Relaxed structures: Cs2CuAuBr6

In Cs2CuAuBr6, one Cs atom in 8 was replaced by K, Rb or Ba. All runs used one cell of 40 atoms, in which the atoms and the lattice relaxed.

Cs2CuAuBr6 (I4/mmm), relaxed in r2SCAN:
{"group": "I4/mmm", "cell": {"a": 7.672, "c": 11.311}, "sites": [["Au", "2b", 0, 0, 0.5], ["Br", "4e", 0, 0, 0.2021], ["Br", "8h", 0.2299, 0.2299, 0.5], ["Cs", "4d", 0, 0.5, 0.25], ["Cu", "2a", 0, 0, 0]]}

Cs2CuAuBr6 (I4/mmm), relaxed in PBEsol:
{"group": "I4/mmm", "cell": {"a": 7.534, "c": 11.105}, "sites": [["Au", "2b", 0, 0, 0.5], ["Br", "4e", 0, 0, 0.2048], ["Br", "8h", 0.233, 0.233, 0.5], ["Cs", "4d", 0, 0.5, 0.25], ["Cu", "2a", 0, 0, 0]]}

Cs2CuAuBr6 (I4/mmm), relaxed in r2SCAN+D3(BJ):
{"group": "I4/mmm", "cell": {"a": 7.582, "c": 11.164}, "sites": [["Au", "2b", 0, 0, 0.5], ["Br", "4e", 0, 0, 0.2053], ["Br", "8h", 0.2325, 0.2325, 0.5], ["Cs", "4d", 0, 0.5, 0.25], ["Cu", "2a", 0, 0, 0]]}

Cs2CuAuBr6 (I4/mmm), relaxed in HISS:
{"group": "I4/mmm", "cell": {"a": 7.765, "c": 11.421}, "sites": [["Au", "2b", 0, 0, 0.5], ["Br", "4e", 0, 0, 0.199], ["Br", "8h", 0.2222, 0.2222, 0.5], ["Cs", "4d", 0, 0.5, 0.25], ["Cu", "2a", 0, 0, 0]]}

K substituting for Cs in Cs2CuAuBr6 (I4/mmm), 1 in 8, relaxed in r2SCAN:
{"group": "I-42m", "cell": {"a": 10.821, "c": 22.551}, "sites": [["Au", "8i", 0.2491, 0.2491, 0.6244], ["Br", "8i", 0.2445, 0.2445, 0.4765], ["Br", "8i", 0.2488, 0.2488, 0.2737], ["Br", "16j", 0.0186, 0.2471, 0.6237], ["Br", "16j", 0.0204, 0.2515, 0.1244], ["Cs", "2a", 0, 0, 0], ["Cs", "4c", 0, 0.5, 0], ["Cs", "4d", 0, 0.5, 0.25], ["Cs", "4e", 0, 0, 0.2485], ["Cu", "8i", 0.2409, 0.2409, 0.3751], ["K", "2b", 0, 0, 0.5]]}

K substituting for Cs in Cs2CuAuBr6 (I4/mmm), 1 in 8, relaxed in PBEsol:
{"group": "I-42m", "cell": {"a": 10.633, "c": 22.145}, "sites": [["Au", "8i", 0.25, 0.25, 0.6244], ["Br", "8i", 0.2467, 0.2467, 0.4776], ["Br", "8i", 0.2495, 0.2495, 0.272], ["Br", "16j", 0.0165, 0.2503, 0.1251], ["Br", "16j", 0.0166, 0.2482, 0.6228], ["Cs", "2a", 0, 0, 0], ["Cs", "4c", 0, 0.5, 0], ["Cs", "4d", 0, 0.5, 0.25], ["Cs", "4e", 0, 0, 0.2504], ["Cu", "8i", 0.2475, 0.2475, 0.3748], ["K", "2b", 0, 0, 0.5]]}

K substituting for Cs in Cs2CuAuBr6 (I4/mmm), 1 in 8, relaxed in HISS:
{"group": "I-42m", "cell": {"a": 10.947, "c": 22.772}, "sites": [["Au", "8i", 0.2491, 0.2491, 0.6241], ["Br", "8i", 0.2485, 0.2485, 0.4746], ["Br", "8i", 0.2497, 0.2497, 0.7749], ["Br", "16j", 0.0263, 0.2481, 0.6221], ["Br", "16j", 0.0279, 0.2509, 0.1256], ["Cs", "2a", 0, 0, 0], ["Cs", "4c", 0, 0.5, 0], ["Cs", "4d", 0, 0.5, 0.25], ["Cs", "4e", 0, 0, 0.2509], ["Cu", "8i", 0.25, 0.25, 0.3748], ["K", "2b", 0, 0, 0.5]]}

K substituting for Cs in Cs2CuAuBr6 (I4/mmm), 1 in 8, relaxed in HSE06:
{"group": "I-42m", "cell": {"a": 11.02, "c": 23.089}, "sites": [["Au", "8i", 0.2484, 0.2484, 0.6239], ["Br", "8i", 0.2496, 0.2496, 0.4735], ["Br", "8i", 0.2496, 0.2496, 0.7761], ["Br", "16j", 0.0254, 0.2474, 0.6211], ["Br", "16j", 0.0283, 0.2516, 0.1261], ["Cs", "2a", 0, 0, 0], ["Cs", "4c", 0, 0.5, 0], ["Cs", "4d", 0, 0.5, 0.25], ["Cs", "4e", 0, 0, 0.2512], ["Cu", "8i", 0.2498, 0.2498, 0.8748], ["K", "2b", 0, 0, 0.5]]}

Rb substituting for Cs in Cs2CuAuBr6 (I4/mmm), 1 in 8, relaxed in r2SCAN:
{"group": "I-42m", "cell": {"a": 10.83, "c": 22.572}, "sites": [["Au", "8i", 0.2493, 0.2493, 0.6246], ["Br", "8i", 0.2466, 0.2466, 0.4763], ["Br", "8i", 0.2491, 0.2491, 0.2737], ["Br", "16j", 0.0189, 0.2479, 0.6241], ["Br", "16j", 0.0206, 0.2511, 0.1246], ["Cs", "2a", 0, 0, 0], ["Cs", "4c", 0, 0.5, 0], ["Cs", "4d", 0, 0.5, 0.25], ["Cs", "4e", 0, 0, 0.2489], ["Cu", "8i", 0.2435, 0.2435, 0.375], ["Rb", "2b", 0, 0, 0.5]]}

Rb substituting for Cs in Cs2CuAuBr6 (I4/mmm), 1 in 8, relaxed in PBEsol:
{"group": "I-42m", "cell": {"a": 10.641, "c": 22.171}, "sites": [["Au", "8i", 0.25, 0.25, 0.6246], ["Br", "8i", 0.2481, 0.2481, 0.4775], ["Br", "8i", 0.2497, 0.2497, 0.2722], ["Br", "16j", 0.0167, 0.2502, 0.1251], ["Br", "16j", 0.0167, 0.2489, 0.6236], ["Cs", "2a", 0, 0, 0], ["Cs", "4c", 0, 0.5, 0], ["Cs", "4d", 0, 0.5, 0.25], ["Cs", "4e", 0, 0, 0.2503], ["Cu", "8i", 0.2485, 0.2485, 0.3749], ["Rb", "2b", 0, 0, 0.5]]}

Rb substituting for Cs in Cs2CuAuBr6 (I4/mmm), 1 in 8, relaxed in HISS:
{"group": "I-42m", "cell": {"a": 10.963, "c": 22.794}, "sites": [["Au", "8i", 0.2497, 0.2497, 0.6245], ["Br", "8i", 0.2486, 0.2486, 0.4746], ["Br", "8i", 0.2499, 0.2499, 0.7751], ["Br", "16j", 0.0272, 0.2491, 0.6234], ["Br", "16j", 0.0277, 0.2503, 0.1252], ["Cs", "2a", 0, 0, 0], ["Cs", "4c", 0, 0.5, 0], ["Cs", "4d", 0, 0.5, 0.25], ["Cs", "4e", 0, 0, 0.2505], ["Cu", "8i", 0.2498, 0.2498, 0.3749], ["Rb", "2b", 0, 0, 0.5]]}

Rb substituting for Cs in Cs2CuAuBr6 (I4/mmm), 1 in 8, relaxed in HSE06:
{"group": "I-42m", "cell": {"a": 11.036, "c": 23.109}, "sites": [["Au", "8i", 0.2492, 0.2492, 0.6244], ["Br", "8i", 0.2494, 0.2494, 0.4734], ["Br", "8i", 0.2497, 0.2497, 0.7763], ["Br", "16j", 0.0264, 0.2485, 0.6227], ["Br", "16j", 0.0279, 0.2508, 0.1257], ["Cs", "2a", 0, 0, 0], ["Cs", "4c", 0, 0.5, 0], ["Cs", "4d", 0, 0.5, 0.25], ["Cs", "4e", 0, 0, 0.2508], ["Cu", "8i", 0.2499, 0.2499, 0.8749], ["Rb", "2b", 0, 0, 0.5]]}

Ba substituting for Cs in Cs2CuAuBr6 (I4/mmm), 1 in 8, relaxed in r2SCAN:
{"group": "I-42m", "cell": {"a": 10.756, "c": 22.357}, "sites": [["Au", "8i", 0.2495, 0.2495, 0.6231], ["Ba", "2b", 0, 0, 0.5], ["Br", "8i", 0.2419, 0.2419, 0.4788], ["Br", "8i", 0.249, 0.249, 0.272], ["Br", "16j", 0.0148, 0.2413, 0.6181], ["Br", "16j", 0.0154, 0.2502, 0.1248], ["Cs", "2a", 0, 0, 0], ["Cs", "4c", 0, 0.5, 0], ["Cs", "4d", 0, 0.5, 0.25], ["Cs", "4e", 0, 0, 0.249], ["Cu", "8i", 0.2492, 0.2492, 0.3752]]}

Ba substituting for Cs in Cs2CuAuBr6 (I4/mmm), 1 in 8, relaxed in PBEsol:
{"group": "I-42m", "cell": {"a": 10.572, "c": 21.936}, "sites": [["Au", "8i", 0.2492, 0.2492, 0.6231], ["Ba", "2b", 0, 0, 0.5], ["Br", "8i", 0.2431, 0.2431, 0.4801], ["Br", "8i", 0.2487, 0.2487, 0.2702], ["Br", "16j", 0.0119, 0.2396, 0.6166], ["Br", "16j", 0.0128, 0.2497, 0.1256], ["Cs", "2a", 0, 0, 0], ["Cs", "4c", 0, 0.5, 0], ["Cs", "4d", 0, 0.5, 0.25], ["Cs", "4e", 0, 0, 0.2495], ["Cu", "8i", 0.2498, 0.2498, 0.8751]]}

Ba substituting for Cs in Cs2CuAuBr6 (I4/mmm), 1 in 8, relaxed in r2SCAN+D3(BJ):
{"group": "I-42m", "cell": {"a": 10.646, "c": 22.08}, "sites": [["Au", "8i", 0.2499, 0.2499, 0.1237], ["Ba", "2b", 0, 0, 0.5], ["Br", "8i", 0.2415, 0.2415, 0.4801], ["Br", "8i", 0.249, 0.249, 0.2702], ["Br", "16j", 0.0125, 0.2501, 0.1246], ["Br", "16j", 0.0132, 0.2421, 0.619], ["Cs", "2a", 0, 0, 0], ["Cs", "4c", 0, 0.5, 0], ["Cs", "4d", 0, 0.5, 0.25], ["Cs", "4e", 0, 0, 0.2491], ["Cu", "8i", 0.2498, 0.2498, 0.375]]}

Ba substituting for Cs in Cs2CuAuBr6 (I4/mmm), 1 in 8, relaxed in HSE06:
{"group": "I-42m", "cell": {"a": 10.918, "c": 22.849}, "sites": [["Au", "8i", 0.2491, 0.2491, 0.6217], ["Ba", "2b", 0, 0, 0.5], ["Br", "8i", 0.2375, 0.2375, 0.4762], ["Br", "8i", 0.2491, 0.2491, 0.2749], ["Br", "16j", 0.0211, 0.2421, 0.6163], ["Br", "16j", 0.0225, 0.2514, 0.1245], ["Cs", "2a", 0, 0, 0], ["Cs", "4c", 0, 0.5, 0], ["Cs", "4d", 0, 0.5, 0.25], ["Cs", "4e", 0, 0, 0.2474], ["Cu", "8i", 0.2461, 0.2461, 0.3754]]}
